Relaxed surfaces of BaSiIn2S4Se2 (P31)

Miller indices refer to the conventional cell with roughly a = 9.8 Å, c = 9.0 Å. A slab's termination, or an adsorbate's site, needn't be the most stable one. Unless it was free, the lattice is the bulk crystal's, which may come from another functional.

A (11-20) slab (9 Ba, 18 In, 36 S, 18 Se and 9 Si atoms), relaxed in r2SCAN+rVV10 with the first 33 atoms held:
90
Lattice="8.9876 0 0 0 17.0239 0 0 0 29.9985" pbc="T T F"
Se 5.685 15.439 12.27
S 0.447 4.069 12.814
In 6.744 0.624 12.944
In 3.853 11.523 12.872
S 2.996 6.395 13.043
S 6.292 11.802 12.955
Si 0.892 6.101 13.129
Se 0.279 0.848 13.262
S 3.443 1.965 13.436
Se 8.681 13.775 13.727
S 5.737 8.553 13.77
Se 6.271 4.476 13.869
S 0 10.025 14.089
In 3.748 4.313 14.222
Si 6.884 10.246 14.3
S 3.296 15.758 14.365
In 0.857 15.824 14.648
In 6.849 6.7 14.949
Si 3.888 0.676 15.039
S 0.3 6.488 15.149
S 5.992 0.604 15.337
Se 3.275 11.7 15.338
In 0.752 12.087 15.303
Ba 5.929 14.18 15.599
Ba 8.925 3.009 15.887
Ba 2.933 8.346 15.897
S 6.439 10.99 16.218
Se 2.689 4.833 16.472
S 2.741 1.063 16.771
S 8.733 15.919 16.842
Se 5.685 6.927 17.184
S 0.447 12.58 17.729
In 3.853 3.011 17.786
In 3.51 2.244 7.336
S 0.677 12.619 7.914
S 5.992 3.193 7.992
S 3.103 15.121 8.203
Se 8.842 9.569 8.315
S 3.892 10.466 8.304
S 5.849 16.911 8.507
Se 8.3 5.322 8.707
In 6.424 10.151 8.716
Si 1.246 14.359 8.666
Se 6.462 12.916 8.824
Si 6.726 1.708 9.246
S 2.935 7.255 9.186
In 3.929 12.876 9.236
S 8.815 1.476 9.386
In 0.458 7.365 9.603
Se 3.011 3.305 9.931
Si 3.72 9.018 9.993
In 6.846 15.269 10.01
In 0.546 3.69 10.263
S 0.337 15.268 10.29
Ba 5.477 5.305 10.527
S 5.736 8.628 10.514
Ba 3.088 0.161 10.906
Ba 0.068 11.688 11.073
S 5.934 2.173 11.199
Se 2.855 13.425 11.482
S 2.593 9.705 11.642
S 8.741 7.46 11.971
In 6.779 9.14 17.864
Se 0.35 9.184 17.902
S 6.288 3.464 18.027
Si 0.805 14.601 18.134
S 2.941 14.848 18.091
S 3.289 10.588 18.443
Se 8.967 5.441 18.522
S 0.085 1.522 18.728
Se 6.324 13.197 18.672
S 5.811 0.384 19.297
In 3.883 12.826 19.322
Si 7.117 2.036 19.415
S 3.469 7.419 19.709
In 0.998 7.435 19.786
In 0.712 3.577 20.059
Si 3.907 9.479 20.148
S 0.23 14.944 20.203
In 6.663 15.207 20.193
S 6.06 9.475 20.253
Ba 2.763 16.987 20.321
Se 3.23 3.225 20.387
Ba 6.389 6.095 20.422
Ba 0.178 10.944 20.6
S 7.515 2.997 21.298
S 8.685 7.881 21.701
S 2.967 10.179 21.862
Se 3.839 12.824 21.879
Se 4.879 15.129 22.069

A (11-20) slab (15 Ba, 30 In, 60 S, 30 Se and 15 Si atoms), relaxed in r2SCAN+rVV10 with the first 60 atoms held:
150
Lattice="8.9876 0 0 0 17.0239 0 0 0 39.8273" pbc="T T F"
Si 3.888 0.676 15.039
S 0.3 6.488 15.149
S 5.992 0.604 15.337
Se 3.275 11.7 15.338
In 0.752 12.087 15.303
Ba 5.929 14.18 15.599
Ba 8.925 3.009 15.887
Ba 2.933 8.346 15.897
S 6.439 10.99 16.218
Se 2.689 4.833 16.472
S 2.741 1.063 16.771
S 8.733 15.919 16.842
Se 5.685 6.927 17.184
S 0.447 12.58 17.729
In 3.853 3.011 17.786
S 6.292 3.29 17.87
In 6.744 9.136 17.859
Si 0.892 14.613 18.043
S 2.996 14.907 17.958
Se 0.279 9.36 18.176
S 3.443 10.477 18.351
Se 8.681 5.264 18.641
S 5.737 0.041 18.684
Se 6.271 12.988 18.783
S 0 1.513 19.003
In 3.748 12.825 19.136
Si 6.884 1.734 19.215
S 3.296 7.246 19.279
In 0.857 7.312 19.562
In 6.849 15.212 19.864
Si 3.888 9.188 19.954
S 0.3 15 20.063
In 0.752 3.575 20.217
Se 3.275 3.188 20.253
S 5.992 9.115 20.251
Ba 5.929 5.669 20.514
Ba 8.925 11.521 20.801
Ba 2.933 16.858 20.812
S 6.439 2.478 21.133
Se 2.689 13.345 21.386
S 2.741 9.575 21.686
S 8.733 7.407 21.757
Se 5.685 15.439 22.099
S 0.447 4.069 22.643
In 3.853 11.523 22.7
In 6.744 0.624 22.773
S 6.292 11.802 22.784
S 2.996 6.395 22.872
Si 0.892 6.101 22.958
Se 0.279 0.848 23.09
S 3.443 1.965 23.265
S 5.737 8.553 23.599
Se 8.681 13.775 23.556
Se 6.271 4.476 23.698
S 0 10.025 23.917
In 3.748 4.313 24.051
Si 6.884 10.246 24.129
S 3.296 15.758 24.193
In 0.857 15.824 24.477
In 6.849 6.7 24.778
In 3.541 2.132 7.265
S 0.729 12.616 7.902
S 5.992 3.16 7.958
Se 8.819 9.566 8.283
S 3.885 10.428 8.302
S 3.162 15.117 8.256
S 5.93 16.873 8.365
Se 8.25 5.351 8.63
In 6.402 10.094 8.718
Si 1.305 14.343 8.68
Se 6.477 12.858 8.774
S 2.892 7.21 9.142
Si 6.714 1.662 9.203
In 3.958 12.842 9.261
S 8.799 1.459 9.401
In 0.419 7.368 9.569
Se 2.991 3.263 9.821
In 6.889 15.241 9.885
Si 3.693 8.959 9.963
In 0.539 3.713 10.132
S 0.36 15.233 10.292
Ba 5.437 5.241 10.464
S 5.699 8.559 10.509
Ba 3.075 0.162 10.975
Ba 0.063 11.68 11.044
S 5.85 2.066 11.151
Se 2.87 13.339 11.508
S 2.543 9.632 11.605
S 8.699 7.525 11.941
Se 5.733 15.327 12.138
S 0.41 4.132 12.661
In 6.75 0.554 12.897
In 3.844 11.374 12.851
S 6.292 11.713 12.882
S 2.98 6.443 12.995
Si 0.85 6.148 13.067
Se 0.26 0.888 13.243
S 3.329 2.023 13.501
Se 8.7 13.785 13.704
Se 6.269 4.43 13.767
S 5.686 8.549 13.827
S 0.02 10.012 14.112
In 3.755 4.379 14.211
Si 6.888 10.215 14.305
S 3.312 15.768 14.31
In 0.86 15.864 14.627
In 6.837 6.637 14.914
Si 3.917 0.684 24.897
S 0.313 6.475 24.982
S 6.021 0.626 25.209
Se 3.268 11.724 25.178
In 0.731 12.081 25.177
Ba 5.912 14.164 25.378
Ba 8.86 3.116 25.697
Ba 2.946 8.384 25.694
S 6.406 10.982 26.051
Se 2.75 4.822 26.348
S 2.852 1.078 26.702
S 8.677 15.784 26.703
Se 5.663 6.967 27.047
S 0.336 12.425 27.617
Se 0.388 9.103 27.747
In 6.816 9.154 27.707
In 3.909 3.084 27.808
S 6.333 3.504 27.937
S 2.852 14.714 27.874
Si 0.729 14.455 27.99
S 3.292 10.513 28.339
Se 0.04 5.415 28.379
S 0.091 1.512 28.507
Se 6.263 13.207 28.466
S 5.826 0.388 29.161
In 3.859 12.778 29.167
Si 7.151 2.016 29.273
In 1.075 7.389 29.65
S 3.545 7.366 29.654
In 0.731 3.53 29.909
Si 3.974 9.439 30.043
In 6.636 15.176 30.026
Ba 2.717 16.937 30.014
S 6.129 9.478 30.104
S 0.194 14.852 30.062
Ba 6.472 6.105 30.296
Se 3.225 3.183 30.355
Ba 0.298 10.875 30.484
S 7.576 2.941 31.167
S 8.769 7.844 31.57
Se 3.83 12.806 31.725
S 3.06 10.132 31.771
Se 4.806 15.137 31.859
